Relaxed point defects in Sc2S3 (Fddd)

Each is one defect in a periodic cell, named by the atoms that it adds and removes. Nearby atoms may have rearranged, and its site needn't be the most stable one. Unless it was free, the lattice is the bulk crystal's, which may come from another functional.

Zn in place of one Sc atom (S36Sc23Zn, charge +1), relaxed in HSE06:
60
Lattice="0 -10.4178 0 0 -5.2089 11.0604 -11.1209 -5.2089 0" pbc="T T T"
Sc -6.509 -9.11 0.911
S -2.854 -6.494 0.937
Sc -2.819 -3.924 0.877
Zn -9.156 -14.042 1.011
S -10.074 -11.874 0.982
S -6.585 -11.669 0.994
S -6.479 -6.551 0.985
S -2.712 -11.822 1.068
S -10.607 -15.976 1.295
S -0.63 -9.524 2.542
Sc -0.924 -6.495 2.588
Sc -4.681 -11.75 2.704
S -4.72 -9.14 2.745
S -4.578 -3.954 2.739
S -0.996 -4.005 2.73
S -8.295 -9.056 2.764
Sc -4.629 -6.554 2.777
Sc -8.253 -6.454 2.829
Sc -8.348 -11.651 2.867
S -8.149 -14.285 3.047
Sc -1.027 -11.967 3.036
S -10.34 -11.866 4.477
S -2.683 -6.567 4.452
S -10.084 -16.932 4.592
S -2.899 -11.851 4.584
S -6.442 -11.636 4.56
Sc -6.487 -9.106 4.622
S -6.498 -6.558 4.584
Sc -2.879 -4.019 4.631
Sc -10.127 -14.391 4.691
Sc -0.947 -6.536 6.424
S -1.031 -3.996 6.415
Sc -8.326 -16.944 6.494
S -8.422 -14.372 6.548
S -4.647 -14.28 6.467
Sc -4.685 -11.723 6.466
S -4.674 -9.17 6.476
S -8.278 -9.059 6.511
S -0.864 -9.089 6.492
Sc -10.301 -9.093 8.23
Sc -2.792 -9.134 8.23
S -2.788 -6.525 8.221
S -10.136 -16.911 8.296
S -6.538 -16.909 8.297
Sc -6.509 -14.311 8.259
Sc -2.817 -14.322 8.284
S -10.337 -11.698 8.339
S -6.45 -11.713 8.29
S -2.889 -11.714 8.272
Sc -6.456 -9.092 8.296
Sc -10.224 -14.302 8.376
S -0.995 -14.31 9.933
S -8.368 -9.081 9.952
Sc -8.343 -16.917 10.1
S -8.307 -14.365 10.089
S -4.728 -14.267 10.066
Sc -4.666 -11.723 10.11
S -4.577 -9.169 10.06
S -1.007 -8.969 10.085
Sc -1.099 -6.375 10.073

Zn in place of one Sc atom (S36Sc23Zn, charge -1), relaxed in HSE06:
60
Lattice="0 -10.4178 0 0 -5.2089 11.0604 -11.1209 -5.2089 0" pbc="T T T"
Sc -6.492 -9.117 0.902
Sc -2.772 -3.895 0.902
S -10.129 -11.932 0.973
S -2.715 -11.759 0.981
S -6.548 -11.671 0.979
S -6.417 -6.558 0.97
S -2.848 -6.454 0.966
S -10.258 -6.291 0.972
Zn -10.196 -14.32 1.385
Sc -4.633 -11.718 2.705
S -8.272 -9.108 2.738
S -4.71 -9.114 2.747
Sc -8.346 -6.472 2.684
Sc -0.922 -6.543 2.683
S -4.554 -3.905 2.747
S -0.993 -3.908 2.737
Sc -8.348 -11.732 2.803
Sc -0.915 -11.702 2.803
Sc -4.631 -6.509 2.805
S -8.332 -14.312 2.919
S -0.936 -9.121 2.92
S -10.124 -16.88 4.531
S -10.265 -11.767 4.53
S -2.846 -11.778 4.531
S -6.419 -11.656 4.532
S -6.549 -6.564 4.525
S -2.719 -6.453 4.528
Sc -10.194 -14.323 4.647
Sc -6.495 -9.109 4.598
Sc -2.77 -3.907 4.599
Sc -8.338 -16.928 6.439
Sc -4.631 -11.715 6.435
Sc -0.927 -6.501 6.44
S -8.408 -14.374 6.54
S -4.578 -14.262 6.483
S -4.685 -9.167 6.482
S -0.855 -9.055 6.54
S -8.283 -9.05 6.47
S -0.98 -3.96 6.469
Sc -6.482 -14.33 8.237
Sc -2.786 -9.101 8.235
S -10.117 -16.926 8.282
S -6.55 -16.92 8.267
Sc -2.754 -14.323 8.318
S -10.268 -11.718 8.283
S -6.409 -11.728 8.273
S -2.855 -11.704 8.275
Sc -10.194 -9.113 8.28
Sc -6.508 -9.107 8.318
S -2.715 -6.511 8.268
Sc -10.192 -14.322 8.373
S -0.915 -14.352 9.993
S -8.349 -9.08 9.99
Sc -8.34 -17 10.128
S -8.272 -14.408 10.081
S -4.699 -14.268 10.059
Sc -4.634 -11.717 10.116
S -4.565 -9.166 10.062
S -0.994 -9.022 10.077
Sc -0.925 -6.432 10.128

Zn in place of one Sc atom (S36Sc23Zn, atomic moments summing to 0.6 μB), loosely relaxed in HSE06:
60
Lattice="0 -10.4178 0 0 -5.2089 11.0604 -11.1209 -5.2089 0" pbc="T T T"
Sc -6.476 -9.11 0.899
Sc -2.773 -3.901 0.913
S -10.063 -12.067 1.038
S -2.71 -11.765 0.983
S -6.547 -11.653 1
S -6.421 -6.55 0.967
S -2.833 -6.458 0.977
S -10.263 -6.348 0.979
Zn -10.604 -14.41 1.076
S -8.467 -14.229 2.741
Sc -4.622 -11.705 2.702
S -8.28 -9.081 2.734
Sc -8.353 -6.501 2.656
Sc -0.953 -6.53 2.736
S -0.981 -3.92 2.748
Sc -0.931 -11.716 2.823
S -4.706 -9.095 2.752
Sc -4.634 -6.489 2.8
S -4.558 -3.892 2.757
Sc -8.307 -11.638 2.868
S -0.994 -9.129 2.913
S -10.116 -16.851 4.519
S -2.845 -11.785 4.544
S -6.414 -11.649 4.545
S -6.576 -6.517 4.501
S -10.276 -11.753 4.555
Sc -6.471 -9.082 4.606
S -2.733 -6.457 4.551
Sc -2.768 -3.91 4.61
Sc -10.25 -14.301 4.656
Sc -8.343 -16.923 6.434
S -8.409 -14.366 6.495
S -4.562 -14.263 6.503
Sc -4.618 -11.714 6.451
S -4.673 -9.163 6.478
S -0.866 -9.057 6.538
S -8.273 -9.046 6.459
Sc -0.93 -6.493 6.465
S -0.98 -3.953 6.511
S -6.532 -16.917 8.249
Sc -6.477 -14.322 8.23
Sc -2.786 -9.101 8.247
S -10.104 -16.926 8.301
Sc -2.761 -14.312 8.344
S -10.26 -11.723 8.293
S -6.404 -11.728 8.275
S -2.844 -11.704 8.289
Sc -10.147 -9.12 8.277
Sc -6.493 -9.109 8.314
S -2.714 -6.502 8.296
Sc -10.187 -14.326 8.363
S -0.872 -14.363 10.045
S -8.323 -9.087 9.994
Sc -8.285 -17.007 10.105
S -8.276 -14.422 10.075
S -4.699 -14.265 10.065
Sc -4.63 -11.711 10.122
S -4.561 -9.161 10.068
S -0.982 -9.048 10.08
Sc -0.923 -6.478 10.129
